Relaxed crystal structures

Cd4SiS6 (Cc), relaxed in r2SCAN:
{"group": "Cc", "cell": {"a": 12.432, "b": 7.097, "c": 12.457, "beta": 110.54}, "sites": [["Cd", "4a", 0, 0.0774, 0], ["Cd", "4a", 0.1319, 0.3023, 0.3446], ["Cd", "4a", 0.3167, 0.3879, 0.6926], ["Cd", "4a", 0.3441, 0.1056, 0.0043], ["Si", "4a", 0.0674, 0.23, 0.7549], ["S", "4a", 0.1116, 0.4719, 0.6768], ["S", "4a", 0.1373, 0.0131, 0.2068], ["S", "4a", 0.1405, 0.2703, 0.9354], ["S", "4a", 0.3222, 0.2485, 0.507], ["S", "4a", 0.3863, 0.2617, 0.2031], ["S", "4a", 0.4485, 0.2707, 0.8862]]}

Y12Si5S28 (P1), relaxed in r2SCAN:
{"group": "P1", "cell": {"a": 9.775, "b": 11.329, "c": 11.342, "alpha": 61.04, "beta": 64.49, "gamma": 64.45}, "sites": [["Y", "1a", 0, 0, 0], ["Y", "1a", 0.0014, 0.5176, 0.4631], ["Y", "1a", 0.0893, 0.2352, 0.1769], ["Y", "1a", 0.1002, 0.6959, 0.7004], ["Y", "1a", 0.213, 0.5754, 0.0617], ["Y", "1a", 0.2358, 0.0849, 0.5371], ["Y", "1a", 0.5041, 0.9524, 0.95], ["Y", "1a", 0.5174, 0.4734, 0.4186], ["Y", "1a", 0.6457, 0.3409, 0.7893], ["Y", "1a", 0.6485, 0.8095, 0.3023], ["Y", "1a", 0.7284, 0.0433, 0.4975], ["Y", "1a", 0.7391, 0.5311, 0.0153], ["Si", "1a", 0.2044, 0.3474, 0.738], ["Si", "1a", 0.2019, 0.857, 0.2494], ["Si", "1a", 0.5365, 0.2731, 0.1543], ["Si", "1a", 0.5348, 0.7752, 0.6592], ["Si", "1a", 0.8706, 0.9897, 0.7744], ["S", "1a", 0.0057, 0.9857, 0.5528], ["S", "1a", 0.0341, 0.5033, 0.9946], ["S", "1a", 0.1047, 0.8358, 0.8418], ["S", "1a", 0.1243, 0.3298, 0.3345], ["S", "1a", 0.2004, 0.6727, 0.4296], ["S", "1a", 0.2042, 0.1674, 0.9237], ["S", "1a", 0.2822, 0.8141, 0.0621], ["S", "1a", 0.2926, 0.3109, 0.5481], ["S", "1a", 0.3382, 0.9785, 0.2205], ["S", "1a", 0.3565, 0.4587, 0.7026], ["S", "1a", 0.3899, 0.8031, 0.5455], ["S", "1a", 0.3973, 0.3048, 0.0343], ["S", "1a", 0.4486, 0.4606, 0.1963], ["S", "1a", 0.4476, 0.9648, 0.6981], ["S", "1a", 0.5296, 0.5975, 0.8468], ["S", "1a", 0.5425, 0.0845, 0.3325], ["S", "1a", 0.6064, 0.6831, 0.1798], ["S", "1a", 0.6449, 0.146, 0.7083], ["S", "1a", 0.7105, 0.5078, 0.5121], ["S", "1a", 0.7209, -0.002, 1.0024], ["S", "1a", 0.7634, 0.7781, 0.5156], ["S", "1a", 0.7659, 0.2756, 0.0097], ["S", "1a", 0.7716, 0.3006, 0.306], ["S", "1a", 0.7803, 0.805, 0.8102], ["S", "1a", 0.9603, 0.1693, 0.7311], ["S", "1a", 0.9638, 0.716, 0.214], ["S", "1a", 0.9738, 0.49, 0.7338], ["S", "1a", 0.9758, 0.0072, 0.2493]]}

Y12Si5S28 (P3), relaxed in r2SCAN:
{"group": "P3", "cell": {"a": 9.801, "c": 11.444}, "sites": [["Y", "3d", 0.3635, 0.2338, 0.891], ["Y", "3d", 0.3499, 0.2209, 0.4124], ["Y", "3d", 0.1343, 0.365, 0.1597], ["Y", "3d", 0.1261, 0.3461, 0.643], ["Si", "1a", 0, 0, 0.0024], ["Si", "1c", "2/3", "1/3", 0.193], ["Si", "1c", "2/3", "1/3", 0.6915], ["Si", "1b", "1/3", "2/3", 0.9444], ["Si", "1b", "1/3", "2/3", 0.4476], ["S", "1c", "2/3", "1/3", 0.0087], ["S", "1c", "2/3", "1/3", 0.509], ["S", "1b", "1/3", "2/3", 0.2629], ["S", "1b", "1/3", "2/3", 0.7619], ["S", "3d", 0.9133, 0.7729, 0.1131], ["S", "3d", 0.0839, 0.2346, 0.8921], ["S", "3d", 0.906, 0.7422, 0.6385], ["S", "3d", 0.0957, 0.2557, 0.3843], ["S", "3d", 0.5181, 0.1053, 0.7663], ["S", "3d", 0.5261, 0.1056, 0.2668], ["S", "3d", 0.4758, 0.8947, 0.5203], ["S", "3d", 0.4781, 0.8944, 0.0193]]}

Ag2ZnSiS4 (Pc), relaxed in r2SCANh:
{"group": "Pc", "cell": {"a": 6.42, "b": 6.552, "c": 10.171, "beta": 128.72}, "sites": [["Ag", "2a", 0, 0.1541, 0], ["Ag", "2a", 0.2358, 0.3198, 0.7489], ["Zn", "2a", 0.7423, 0.3139, 0.243], ["Si", "2a", 0.4979, 0.1842, 0.4959], ["S", "2a", 0.1533, 0.2, 0.4823], ["S", "2a", 0.4098, 0.3149, 0.2747], ["S", "2a", 0.6127, 0.1255, 0.0089], ["S", "2a", 0.8155, 0.3407, 0.7185]]}

Ag2BeSiS4 (Pc), relaxed in r2SCAN:
{"group": "Pc", "cell": {"a": 6.246, "b": 6.292, "c": 10.021, "beta": 128.6}, "sites": [["Ag", "2a", 0, 0.1652, 0], ["Ag", "2a", 0.2452, 0.3232, 0.7467], ["Be", "2a", 0.7552, 0.3116, 0.2469], ["Si", "2a", 0.5056, 0.1865, 0.4977], ["S", "2a", 0.1355, 0.2069, 0.4684], ["S", "2a", 0.4436, 0.303, 0.2766], ["S", "2a", 0.6246, 0.1406, 0.0267], ["S", "2a", 0.8189, 0.3619, 0.7208]]}

Zn32S31 (R3m), no spin, relaxed in r2SCAN:
{"group": "R3m", "cell": {"a": 15.12, "c": 18.677}, "sites": [["Zn", "3a", 0, 0, 0], ["Zn", "3a", 0, 0, 0.4783], ["Zn", "9b", 0.0634, 0.9366, 0.6638], ["Zn", "9b", 0.0838, 0.9162, 0.1657], ["Zn", "9b", 0.1652, 0.8348, 0.8315], ["Zn", "9b", 0.1678, 0.8322, 0.3323], ["Zn", "9b", 0.2488, 0.7512, 0.9971], ["Zn", "9b", 0.2505, 0.7495, 0.5009], ["Zn", "18c", 0.0021, 0.2513, 0.502], ["Zn", "18c", 0.0818, 0.4109, 0.6664], ["S", "3a", 0, 0, 0.1247], ["S", "9b", 0.0818, 0.9182, 0.7891], ["S", "9b", 0.084, 0.916, 0.2907], ["S", "9b", 0.1653, 0.8347, 0.957], ["S", "9b", 0.167, 0.833, 0.4575], ["S", "9b", 0.2488, 0.7512, 0.1234], ["S", "9b", 0.2494, 0.7506, 0.6253], ["S", "18c", 0, 0.2514, 0.1247], ["S", "18c", 0.0018, 0.241, 0.6257]]}
